Relaxed structures: InAl3C3

The amount of N in InAl3C3 was varied, by putting it in place of one C atom (4-fold site) in cells of 28 and 14 atoms. In each cell the atoms and the lattice relaxed.

N substituting for C (4-fold site) in InAl3C3 (P-6m2), 8.33% N, relaxed in PBEsol (VASP):
{"group": "P3m1", "cell": {"a": 6.771, "c": 9.439}, "sites": [["Al", "1b", "1/3", "2/3", 0.2263], ["Al", "1b", "1/3", "2/3", 0.7744], ["Al", "1c", "2/3", "1/3", 0.9996], ["Al", "3d", 0.1677, 0.3354, 0.0037], ["Al", "3d", 0.3316, 0.1658, 0.7753], ["Al", "3d", 0.3351, 0.1676, 0.2264], ["C", "1a", 0, 0, 0.2787], ["C", "1b", "1/3", "2/3", 0.0003], ["C", "3d", 0.0007, 0.5003, 0.7211], ["C", "3d", 0.3313, 0.1656, 0.998], ["C", "3d", 0.5, 0.0001, 0.2756], ["In", "1a", 0, 0, 0.5013], ["In", "3d", 0.5002, 0.0004, 0.4983], ["N", "1a", 0, 0, 0.7242]]}

N substituting for C (4-fold site) in InAl3C3 (P-6m2), 16.7% N, relaxed in PBEsol (VASP):
14
Lattice="3.3646 0 0 -1.6823 2.9138 0 0 0 18.9487" pbc="T T T"
Al 0 1.943 2.12
C 1.682 0.971 2.571
In 1.682 0.971 4.703
N 1.682 0.971 6.877
Al 0 1.943 7.4
C 0 1.943 9.43
Al 0 0 9.611
Al 0 1.943 11.658
C 1.682 0.971 12.065
In 1.682 0.971 14.194
C 1.682 0.971 16.295
Al 0 1.943 16.795
Al 0 0 18.938
C 0 1.943 18.932
